Relaxed surfaces of Zr3GeO7 (C2/c)

Miller indices refer to the conventional cell with roughly a = 41.4 Å, b = 5.2 Å, c = 5.3 Å, beta = 91.9°. A slab's termination, or an adsorbate's site, needn't be the most stable one. Unless it was free, the lattice is the bulk crystal's, which may come from another functional.

A (100) slab (4 Ge, 28 O and 12 Zr atoms), relaxed in r2SCAN:
44
Lattice="5.1922 0 0 0 5.3525 0 0 0 32.6245" pbc="T T F"
Ge 4.179 1.989 7.5
Ge 1.013 4.666 7.5
O 0.335 0.934 8.332
O 4.857 3.61 8.332
O 3.044 1.983 9.032
O 2.148 4.66 9.032
Zr 1.516 1.097 10.066
Zr 3.676 3.773 10.066
O 0.046 2.372 10.969
O 5.146 5.048 10.969
O 2.577 2.569 11.462
O 2.615 5.245 11.462
Zr 4.112 1.153 12.358
Zr 1.08 3.829 12.358
O 0.389 0.217 13.432
O 4.803 2.894 13.432
O 2.985 1.191 14.094
O 2.207 3.867 14.094
Zr 1.516 0.254 15.168
Zr 3.676 2.93 15.168
O 0.032 1.532 16.06
O 5.16 4.208 16.06
O 2.564 1.698 16.564
O 2.628 4.375 16.564
Zr 4.112 0.3 17.456
Zr 1.08 2.977 17.456
O 4.804 2.039 18.53
O 0.389 4.715 18.53
O 2.985 0.336 19.193
O 2.207 3.013 19.193
Zr 3.676 2.077 20.267
Zr 1.516 4.754 20.267
O 0.019 0.661 21.162
O 5.173 3.338 21.162
O 2.55 0.858 21.655
O 2.642 3.535 21.655
Zr 1.08 2.134 22.558
Zr 4.112 4.81 22.558
O 4.744 1.247 23.592
O 0.448 3.923 23.592
O 2.261 2.296 24.292
O 2.931 4.972 24.292
Ge 3.609 1.241 25.124
Ge 1.583 3.917 25.124
